Relaxed structures from a DFT study of HfCl4 adsorbed on Si(100)-(2×1), with one NH2 and one H on each dimer, and every NH2 on the same side of the row

They can include metastable forms and reference structures, such as a clean host or a free molecule. Learned potentials proposed many of the starting structures, and made any amorphous part.

A slab (Cl4H28HfN4Si56), relaxed in r2SCAN+rVV10 with the first 32 atoms held:
93
Lattice="10.8715 0 0 0 10.8715 0 0 0 32" pbc="T T F"
H 0.806 0.806 5.006
H 6.239 0.804 5
H 1.912 1.912 5.006
H 7.35 1.914 5
H 3.524 3.524 5.006
H 8.957 3.522 5
H 4.63 4.63 5.006
H 10.068 4.632 5
H 0.804 6.239 5
H 6.242 6.242 5.006
H 7.348 7.348 5.006
H 1.914 7.35 5
H 3.522 8.957 5
H 8.959 8.959 5.006
H 4.632 10.068 5
H 10.066 10.066 5.006
Si 0 0 5.928
Si 5.436 0 5.928
Si 2.718 2.718 5.928
Si 8.154 2.718 5.928
Si 0 5.436 5.928
Si 5.436 5.436 5.928
Si 2.718 8.154 5.928
Si 8.154 8.154 5.928
Si 4.077 1.359 7.287
Si 9.513 1.359 7.287
Si 1.359 4.077 7.287
Si 6.795 4.077 7.287
Si 4.077 6.795 7.287
Si 9.513 6.795 7.287
Si 1.359 9.513 7.287
Si 6.795 9.513 7.287
Si 8.133 0.024 8.642
Si 5.461 2.695 8.644
Si 10.848 2.739 8.642
Si 8.177 5.411 8.644
Si 2.698 5.463 8.642
Si 0.024 8.136 8.647
Si 5.409 8.174 8.642
Si 2.736 10.848 8.647
Si 1.346 1.353 9.924
Si 4.081 4.084 9.916
Si 6.788 6.791 9.916
Si 9.519 9.526 9.924
Si 6.799 1.356 10.081
Si 9.516 4.073 10.081
Si 1.37 6.805 10.083
Si 4.067 9.502 10.082
Si 2.717 2.72 11.215
Si 8.153 8.155 11.215
Si -0.001 0.001 11.27
Si 5.441 5.431 11.251
Si 8.172 2.7 11.481
Si 0.015 5.439 11.465
Si 2.716 8.156 11.512
Si 5.433 10.857 11.465
Si 3.998 1.424 12.687
Si 1.442 4.006 12.714
Si 6.742 4.13 12.719
Si 9.448 6.874 12.687
Si 6.866 9.43 12.713
Si 9.584 1.288 12.769
Si 4.156 6.716 12.758
Si 1.284 9.588 12.771
Si 2.218 0.534 13.942
Si 4.962 3.173 13.921
Si 3.269 4.883 13.941
Si 7.699 5.911 13.921
Si 5.988 7.604 13.941
Si 10.338 8.655 13.943
Si 0.526 2.241 13.981
Si 8.631 10.346 13.98
H 5.302 2.736 15.305
H 8.136 5.572 15.305
H 2.616 0.253 15.352
H 10.619 8.257 15.352
N 0.32 2.74 15.633
N 8.131 10.553 15.632
N 2.881 5.264 15.662
H 1.939 5.647 15.731
N 5.607 7.993 15.661
H 5.222 8.934 15.729
Cl 2.594 8.277 15.798
H 7.434 0.379 15.854
H 10.49 3.433 15.856
H 2.853 4.401 16.204
H 6.47 8.024 16.203
H 0.346 2.037 16.358
H 8.834 10.533 16.357
Cl 5.729 5.144 17.011
Hf 4.046 6.827 17.078
Cl 2.499 5.944 18.633
Cl 4.927 8.376 18.632

A slab (Cl4H28HfN4Si56), relaxed in r2SCAN+rVV10 with the first 32 atoms held:
93
Lattice="10.8715 0 0 0 10.8715 0 0 0 32" pbc="T T F"
H 0.806 0.806 5.006
H 6.239 0.804 5
H 1.912 1.912 5.006
H 7.35 1.914 5
H 3.524 3.524 5.006
H 8.957 3.522 5
H 4.63 4.63 5.006
H 10.068 4.632 5
H 0.804 6.239 5
H 6.242 6.242 5.006
H 7.348 7.348 5.006
H 1.914 7.35 5
H 3.522 8.957 5
H 8.959 8.959 5.006
H 4.632 10.068 5
H 10.066 10.066 5.006
Si 0 0 5.928
Si 5.436 0 5.928
Si 2.718 2.718 5.928
Si 8.154 2.718 5.928
Si 0 5.436 5.928
Si 5.436 5.436 5.928
Si 2.718 8.154 5.928
Si 8.154 8.154 5.928
Si 4.077 1.359 7.287
Si 9.513 1.359 7.287
Si 1.359 4.077 7.287
Si 6.795 4.077 7.287
Si 4.077 6.795 7.287
Si 9.513 6.795 7.287
Si 1.359 9.513 7.287
Si 6.795 9.513 7.287
Si 8.133 0.023 8.642
Si 5.46 2.694 8.644
Si 10.849 2.739 8.641
Si 8.175 5.415 8.646
Si 2.697 5.463 8.642
Si 0.023 8.135 8.646
Si 5.409 8.175 8.644
Si 2.74 10.846 8.646
Si 1.351 1.353 9.918
Si 4.081 4.083 9.915
Si 6.79 6.796 9.923
Si 9.516 9.522 9.923
Si 6.792 1.35 10.08
Si 9.516 4.076 10.078
Si 1.372 6.806 10.082
Si 4.071 9.502 10.086
Si 2.719 2.717 11.215
Si 8.149 8.163 11.23
Si 5.439 5.431 11.251
Si 0.007 10.867 11.256
Si 8.165 2.701 11.467
Si 0.016 5.441 11.463
Si 2.717 8.157 11.513
Si 5.435 10.851 11.477
Si 9.592 1.295 12.736
Si 3.994 1.42 12.691
Si 1.443 4.007 12.71
Si 6.739 4.125 12.714
Si 9.453 6.876 12.69
Si 6.876 9.441 12.746
Si 4.155 6.715 12.761
Si 1.286 9.592 12.769
Si 2.206 0.54 13.948
Si 4.96 3.169 13.92
Si 3.268 4.88 13.94
Si 7.701 5.903 13.912
Si 5.993 7.595 13.94
Si 10.342 8.657 13.945
Si 0.514 2.249 13.972
Si 8.671 10.386 13.986
H 5.305 2.738 15.305
H 8.121 5.565 15.304
H 2.603 0.256 15.356
H 10.628 8.261 15.354
N 0.269 2.768 15.612
N 8.419 10.841 15.636
N 2.867 5.253 15.66
H 1.925 5.636 15.723
N 5.638 7.942 15.677
Cl 2.629 8.273 15.742
H 10.523 3.555 15.769
H 5.326 8.903 15.803
H 7.807 0.735 15.881
H 2.832 4.386 16.198
H 6.487 7.849 16.233
H 0.06 2.05 16.294
H 8.457 10.158 16.378
Cl 5.691 5.12 17.054
Hf 4.019 6.816 17.074
Cl 2.433 5.994 18.617
Cl 4.916 8.373 18.619

A slab (Cl4H28HfN4Si56), relaxed in r2SCAN+rVV10 with the first 32 atoms held:
93
Lattice="10.8715 0 0 0 10.8715 0 0 0 32" pbc="T T F"
H 0.806 0.806 5.006
H 6.239 0.804 5
H 1.912 1.912 5.006
H 7.35 1.914 5
H 3.524 3.524 5.006
H 8.957 3.522 5
H 4.63 4.63 5.006
H 10.068 4.632 5
H 0.804 6.239 5
H 6.242 6.242 5.006
H 7.348 7.348 5.006
H 1.914 7.35 5
H 3.522 8.957 5
H 8.959 8.959 5.006
H 4.632 10.068 5
H 10.066 10.066 5.006
Si 0 0 5.928
Si 5.436 0 5.928
Si 2.718 2.718 5.928
Si 8.154 2.718 5.928
Si 0 5.436 5.928
Si 5.436 5.436 5.928
Si 2.718 8.154 5.928
Si 8.154 8.154 5.928
Si 4.077 1.359 7.287
Si 9.513 1.359 7.287
Si 1.359 4.077 7.287
Si 6.795 4.077 7.287
Si 4.077 6.795 7.287
Si 9.513 6.795 7.287
Si 1.359 9.513 7.287
Si 6.795 9.513 7.287
Si 8.133 0.025 8.645
Si 5.464 2.7 8.642
Si 10.847 2.741 8.647
Si 8.177 5.401 8.64
Si 2.695 5.461 8.645
Si 0.029 8.137 8.643
Si 5.41 8.176 8.643
Si 2.727 10.851 8.646
Si 1.343 1.357 9.934
Si 4.085 4.083 9.916
Si 6.787 6.775 9.904
Si 9.527 9.527 9.919
Si 6.806 1.372 10.082
Si 9.51 4.071 10.091
Si 1.359 6.801 10.085
Si 4.063 9.51 10.076
Si 2.74 2.704 11.217
Si 8.188 8.111 11.184
Si 10.848 0.02 11.286
Si 5.433 5.44 11.254
Si 5.434 0.004 11.446
Si 8.161 2.716 11.514
Si 0.004 5.434 11.476
Si 2.712 8.158 11.497
Si 6.871 9.395 12.601
Si 4.022 1.43 12.718
Si 1.454 3.997 12.679
Si 6.72 4.156 12.74
Si 9.445 6.863 12.732
Si 1.276 9.596 12.745
Si 9.587 1.314 12.831
Si 4.143 6.726 12.754
Si 2.238 0.507 13.949
Si 4.92 3.233 13.94
Si 5.955 7.681 13.94
Si 8.6 10.313 13.898
Si 0.579 2.26 14.007
Si 3.183 4.941 13.969
Si 7.646 5.952 13.955
Si 10.367 8.647 13.97
H 2.651 0.129 15.335
H 5.301 2.836 15.333
H 10.768 8.263 15.349
H 7.243 0.657 15.394
H 8.012 5.586 15.356
N 2.566 5.406 15.511
N 5.639 8.312 15.547
N 7.735 10.64 15.505
N 0.445 2.883 15.622
H 7.009 9.903 15.575
H 10.602 3.587 15.765
H 4.697 8.614 15.758
H 1.994 4.709 15.977
H 3.168 5.876 16.172
H 6.032 7.818 16.338
H 0.351 2.197 16.363
Cl 8.399 2.199 17.084
Cl 8.539 8.354 17.276
Hf 8.783 10.729 17.497
Cl 0.245 10.787 17.458
Cl 7.843 10.794 19.616

A slab (H28N4Si56), relaxed in r2SCAN+rVV10 with the first 32 atoms held:
88
Lattice="10.8715 0 0 0 10.8715 0 0 0 28" pbc="T T F"
H 0.806 0.806 5.006
H 6.239 0.804 5
H 1.912 1.912 5.006
H 7.35 1.914 5
H 3.524 3.524 5.006
H 8.957 3.522 5
H 4.63 4.63 5.006
H 10.068 4.632 5
H 0.804 6.239 5
H 6.242 6.242 5.006
H 7.348 7.348 5.006
H 1.914 7.35 5
H 3.522 8.957 5
H 8.959 8.959 5.006
H 4.632 10.068 5
H 10.066 10.066 5.006
Si 0 0 5.928
Si 5.436 0 5.928
Si 2.718 2.718 5.928
Si 8.154 2.718 5.928
Si 0 5.436 5.928
Si 5.436 5.436 5.928
Si 2.718 8.154 5.928
Si 8.154 8.154 5.928
Si 4.077 1.359 7.287
Si 9.513 1.359 7.287
Si 1.359 4.077 7.287
Si 6.795 4.077 7.287
Si 4.077 6.795 7.287
Si 9.513 6.795 7.287
Si 1.359 9.513 7.287
Si 6.795 9.513 7.287
Si 8.131 0.023 8.644
Si 5.46 2.696 8.643
Si 10.849 2.741 8.645
Si 8.178 5.41 8.642
Si 2.696 5.459 8.643
Si 0.022 8.134 8.644
Si 5.413 8.177 8.644
Si 2.737 10.85 8.644
Si 1.355 1.358 9.925
Si 4.079 4.077 9.917
Si 6.796 6.792 9.915
Si 9.515 9.518 9.923
Si 6.798 1.362 10.082
Si 9.51 4.074 10.084
Si 1.359 6.797 10.079
Si 4.075 9.515 10.081
Si 2.725 2.714 11.234
Si 5.444 5.429 11.236
Si 8.163 8.144 11.23
Si 10.867 0.005 11.253
Si 5.439 0 11.476
Si 8.163 2.706 11.489
Si 0.007 5.43 11.474
Si 2.719 8.152 11.481
Si 4.01 1.431 12.728
Si 1.45 4.011 12.716
Si 6.729 4.144 12.725
Si 4.161 6.724 12.719
Si 9.444 6.855 12.721
Si 6.87 9.431 12.707
Si 1.29 9.585 12.731
Si 9.59 1.286 12.762
Si 2.217 0.506 13.943
Si 4.927 3.231 13.94
Si 7.638 5.95 13.928
Si 10.364 8.654 13.935
Si 0.535 2.235 13.967
Si 3.232 4.955 13.965
Si 5.925 7.675 13.96
Si 8.639 10.343 13.967
H 2.583 0.141 15.348
H 5.304 2.852 15.34
H 8.022 5.572 15.328
H 10.735 8.282 15.34
N 5.41 8.216 15.522
N 0.294 2.755 15.62
N 2.91 5.478 15.599
N 8.102 10.581 15.615
H 2.406 6.352 15.684
H 7.365 0.389 15.755
H 10.52 3.52 15.766
H 4.937 7.543 16.112
H 6.082 8.755 16.054
H 2.468 4.788 16.196
H 0.122 2.039 16.313
H 8.812 10.714 16.322
